Relaxed structures: P-3m1 Sb2Te(0001) on P-6m2 NbN(10-11)

4 cells of Sb2Te(0001) on 6 of NbN(10-11), with [1-100] along [10-1-2]; the film is strained by +2.8% and +2.5% in the plane and −3.9% along its normal. The learned potential PET-MAD placed the film on the substrate, for up to three pairs of terminations. DFT then relaxed up to 6 Å on each side of the interface, with the rest of the substrate held and the rest of the film rigid, and the same atoms of each slab alone.

The interface (42 N, 42 Nb, 24 Sb and 12 Te atoms), relaxed in r2SCAN+rVV10:
120
Lattice="0 7.6866 0 -8.8442 0 0 0 0 43.2" pbc="T T F"
N -5.896 2.883 7.189
N -2.948 2.883 7.189
N 0 2.883 7.189
N -7.37 6.727 7.189
N -4.422 6.727 7.189
N -1.474 6.727 7.189
Nb -7.363 1.405 7.435
Nb -4.415 1.405 7.435
Nb -1.467 1.405 7.435
Nb -8.837 5.249 7.435
Nb -5.889 5.249 7.435
Nb -2.941 5.249 7.435
N -8.843 0.846 9.014
N -5.895 0.846 9.014
N -2.947 0.846 9.014
N -7.369 4.689 9.014
N -4.421 4.689 9.014
N -1.473 4.689 9.014
Nb -8.842 3.038 9.311
Nb -5.894 3.038 9.311
Nb -2.946 3.038 9.311
Nb -7.368 6.881 9.311
Nb -4.42 6.881 9.311
Nb -1.472 6.881 9.311
N -7.37 2.537 10.926
N -4.422 2.537 10.926
N -1.474 2.537 10.926
N -5.896 6.381 10.926
N -2.948 6.381 10.926
N 0 6.381 10.926
Nb -8.843 0.903 11.239
Nb -5.895 0.903 11.239
Nb -2.947 0.903 11.239
Nb -7.369 4.747 11.239
Nb -4.421 4.747 11.239
Nb -1.473 4.747 11.239
N -7.37 0.394 12.829
N -4.422 0.394 12.829
N -1.474 0.394 12.829
N -5.896 4.238 12.829
N -2.948 4.238 12.829
N 0 4.238 12.829
Nb -7.37 2.599 13.147
Nb -4.422 2.599 13.147
Nb -1.474 2.599 13.147
Nb -5.896 6.442 13.147
Nb -2.948 6.442 13.147
Nb 0 6.442 13.147
N -8.843 2.093 14.734
N -5.895 2.091 14.746
N -2.952 2.094 14.738
N -7.368 5.936 14.74
N -4.423 5.935 14.745
N -1.476 5.936 14.733
Nb -1.476 0.454 15.047
Nb -2.951 4.296 15.05
Nb 0.001 4.296 15.045
Nb -7.368 0.449 15.051
Nb -4.423 0.448 15.056
Nb -5.895 4.293 15.056
N -1.476 3.804 16.645
N -0.002 7.644 16.645
N -7.369 3.798 16.661
N -4.426 3.799 16.671
N -5.892 7.636 16.68
N -2.952 7.647 16.662
Nb -5.896 2.138 16.984
Nb -2.953 2.149 16.965
Nb -0.001 2.147 16.954
Nb -7.368 5.993 16.969
Nb -4.422 5.995 16.987
Nb -1.476 5.996 16.954
N -1.473 1.7 18.431
N -0.013 5.52 18.446
N -7.384 1.655 18.466
N -4.417 1.665 18.472
N -5.903 5.507 18.473
N -2.927 5.524 18.471
Nb -1.458 3.88 18.839
Nb -2.885 0.025 18.89
Nb -0.012 0.028 18.862
Nb -7.401 3.85 18.859
Nb -4.434 3.842 18.882
Nb -5.905 7.676 18.926
Te -5.999 3.167 21.25
Te -2.913 3.164 21.192
Te -7.566 6.716 21.231
Te -4.252 7.114 21.252
Sb -0.035 3.266 21.424
Sb -1.133 0.481 21.556
Sb -6.254 0.822 23.452
Sb -4.021 4.808 23.494
Te -1.835 5.925 24.949
Te -8.377 2.063 25.027
Te -3.991 2.173 24.965
Te -6.322 6.005 25.026
Sb -6.237 3.411 26.904
Sb -1.815 3.411 26.904
Sb -8.448 7.254 26.904
Sb -4.026 7.254 26.904
Te -6.236 0.849 28.535
Te -1.814 0.849 28.535
Te -8.447 4.692 28.535
Te -4.025 4.692 28.535
Sb -8.448 2.125 30.947
Sb -4.026 2.125 30.947
Sb -6.237 5.969 30.947
Sb -1.815 5.969 30.947
Sb -6.24 3.407 32.405
Sb -1.818 3.407 32.405
Sb -8.451 7.25 32.405
Sb -4.029 7.25 32.405
Sb -6.229 0.863 34.673
Sb -1.807 0.863 34.673
Sb -8.44 4.706 34.673
Sb -4.018 4.706 34.673
Sb -8.441 2.141 36.136
Sb -4.018 2.141 36.136
Sb -6.229 5.984 36.136
Sb -1.807 5.984 36.136

The strained slab of P-3m1 Sb2Te(0001) alone (24 Sb and 12 Te atoms), relaxed in r2SCAN+rVV10:
36
Lattice="0 7.6866 0 -8.8442 0 0 0 0 28" pbc="T T F"
Te -6.293 3.437 6.629
Te -1.871 3.437 6.629
Te -8.505 7.281 6.629
Te -4.082 7.281 6.629
Sb -6.295 0.874 8.261
Sb -1.872 0.874 8.261
Sb -8.506 4.718 8.261
Sb -4.083 4.718 8.261
Te -8.505 2.156 10.165
Te -4.083 2.156 10.165
Te -6.295 5.999 10.165
Te -1.872 5.999 10.165
Sb -6.296 3.441 12.081
Sb -1.874 3.441 12.081
Sb -8.507 7.284 12.081
Sb -4.085 7.284 12.081
Te -6.295 0.879 13.712
Te -1.873 0.879 13.712
Te -8.506 4.722 13.712
Te -4.084 4.722 13.712
Sb -8.507 2.156 16.124
Sb -4.085 2.156 16.124
Sb -6.296 5.999 16.124
Sb -1.874 5.999 16.124
Sb -6.299 3.437 17.582
Sb -1.877 3.437 17.582
Sb -8.51 7.281 17.582
Sb -4.088 7.281 17.582
Sb -6.288 0.893 19.85
Sb -1.866 0.893 19.85
Sb -8.499 4.736 19.85
Sb -4.077 4.736 19.85
Sb -8.5 2.171 21.314
Sb -4.077 2.171 21.314
Sb -6.289 6.014 21.314
Sb -1.867 6.014 21.314

The interface (42 N, 42 Nb, 24 Sb and 12 Te atoms), relaxed in r2SCAN+rVV10:
120
Lattice="0 7.6866 0 -8.8442 0 0 0 0 43.2" pbc="T T F"
N -5.896 2.883 7.278
N -2.948 2.883 7.278
N 0 2.883 7.278
N -7.37 6.727 7.278
N -4.422 6.727 7.278
N -1.474 6.727 7.278
Nb -7.363 1.405 7.524
Nb -4.415 1.405 7.524
Nb -1.467 1.405 7.524
Nb -8.837 5.249 7.524
Nb -5.889 5.249 7.524
Nb -2.941 5.249 7.524
N -8.843 0.846 9.103
N -5.895 0.846 9.103
N -2.947 0.846 9.103
N -7.369 4.689 9.103
N -4.421 4.689 9.103
N -1.473 4.689 9.103
Nb -8.842 3.038 9.4
Nb -5.894 3.038 9.4
Nb -2.946 3.038 9.4
Nb -7.368 6.881 9.4
Nb -4.42 6.881 9.4
Nb -1.472 6.881 9.4
N -7.37 2.537 11.015
N -4.422 2.537 11.015
N -1.474 2.537 11.015
N -5.896 6.381 11.015
N -2.948 6.381 11.015
N 0 6.381 11.015
Nb -8.843 0.903 11.328
Nb -5.895 0.903 11.328
Nb -2.947 0.903 11.328
Nb -7.369 4.747 11.328
Nb -4.421 4.747 11.328
Nb -1.473 4.747 11.328
N -7.37 0.394 12.918
N -4.422 0.394 12.918
N -1.474 0.394 12.918
N -5.896 4.238 12.918
N -2.948 4.238 12.918
N 0 4.238 12.918
Nb -7.37 2.599 13.236
Nb -4.422 2.599 13.236
Nb -1.474 2.599 13.236
Nb -5.896 6.442 13.236
Nb -2.948 6.442 13.236
Nb 0 6.442 13.236
N -5.895 2.091 14.827
N -2.947 2.089 14.831
N -0.001 2.091 14.822
N -7.37 5.934 14.822
N -4.423 5.933 14.831
N -1.475 5.934 14.827
Nb -4.423 0.445 15.142
Nb -1.472 0.448 15.139
Nb -7.371 0.452 15.139
Nb -8.843 4.296 15.139
Nb -5.899 4.291 15.139
Nb -2.948 4.289 15.142
N -7.372 3.807 16.73
N -1.475 3.799 16.743
N -8.842 7.65 16.73
N -5.896 7.642 16.743
N -4.424 3.789 16.759
N -2.947 7.632 16.759
Nb -5.898 2.145 17.055
Nb -2.943 2.139 17.064
Nb -0.001 2.154 17.051
Nb -7.37 5.998 17.052
Nb -4.428 5.982 17.064
Nb -1.472 5.989 17.055
N -4.421 1.646 18.537
N -7.38 1.703 18.532
N -8.835 5.546 18.532
N -2.95 5.489 18.537
N -1.464 1.663 18.564
N -5.907 5.506 18.564
Nb -8.826 0.036 18.964
Nb -5.93 0.012 18.976
Nb -4.423 3.816 18.964
Nb -7.389 3.879 18.964
Nb -1.44 3.854 18.976
Nb -2.948 7.66 18.964
Sb -6.026 2.725 21.234
Sb -1.345 6.572 21.235
Sb -2.841 3.125 21.386
Sb -4.528 6.967 21.385
Sb -7.459 0.051 21.574
Sb -8.755 3.895 21.576
Sb -2.629 0.796 23.011
Sb -4.743 4.639 23.009
Sb -4.777 2.034 25.017
Sb -0.381 2.008 24.98
Sb -6.994 5.851 24.981
Sb -2.598 5.877 25.017
Sb -7.004 3.32 26.49
Sb -2.582 3.32 26.49
Sb -4.793 7.164 26.49
Sb -0.37 7.164 26.49
Te -7.005 0.756 28.902
Te -2.583 0.756 28.902
Te -4.794 4.599 28.902
Te -0.372 4.599 28.902
Sb -4.794 2.039 30.533
Sb -0.371 2.039 30.533
Sb -7.005 5.882 30.533
Sb -2.583 5.882 30.533
Te -7.001 3.329 32.401
Te -2.579 3.329 32.401
Te -4.79 7.173 32.401
Te -0.368 7.173 32.401
Sb -6.999 0.774 34.317
Sb -2.577 0.774 34.317
Sb -4.788 4.618 34.317
Sb -0.366 4.618 34.317
Te -4.789 2.056 35.938
Te -0.367 2.056 35.938
Te -7 5.9 35.938
Te -2.578 5.9 35.938

The strained slab of P-3m1 Sb2Te(0001) alone (24 Sb and 12 Te atoms), relaxed in r2SCAN+rVV10:
36
Lattice="0 7.6866 0 -8.8442 0 0 0 0 28" pbc="T T F"
Sb -7.005 3.267 6.634
Sb -2.583 3.27 6.637
Sb -4.793 7.111 6.633
Sb -0.372 7.112 6.635
Sb -7.004 0.699 8.126
Sb -2.584 0.7 8.126
Sb -4.795 4.543 8.126
Sb -0.37 4.543 8.126
Sb -4.796 1.999 10.388
Sb -0.374 1.998 10.387
Sb -7.007 5.842 10.388
Sb -2.585 5.842 10.387
Sb -7.007 3.277 11.868
Sb -2.585 3.277 11.868
Sb -4.796 7.12 11.868
Sb -0.374 7.12 11.868
Te -7.008 0.712 14.28
Te -2.586 0.712 14.28
Te -4.797 4.556 14.28
Te -0.375 4.556 14.28
Sb -4.797 1.995 15.91
Sb -0.375 1.995 15.91
Sb -7.008 5.839 15.91
Sb -2.586 5.839 15.91
Te -7.005 3.285 17.779
Te -2.583 3.285 17.779
Te -4.794 7.129 17.779
Te -0.372 7.129 17.779
Sb -7.003 0.731 19.695
Sb -2.581 0.731 19.695
Sb -4.792 4.574 19.695
Sb -0.37 4.574 19.695
Te -4.792 2.012 21.316
Te -0.37 2.012 21.316
Te -7.003 5.856 21.316
Te -2.581 5.856 21.316
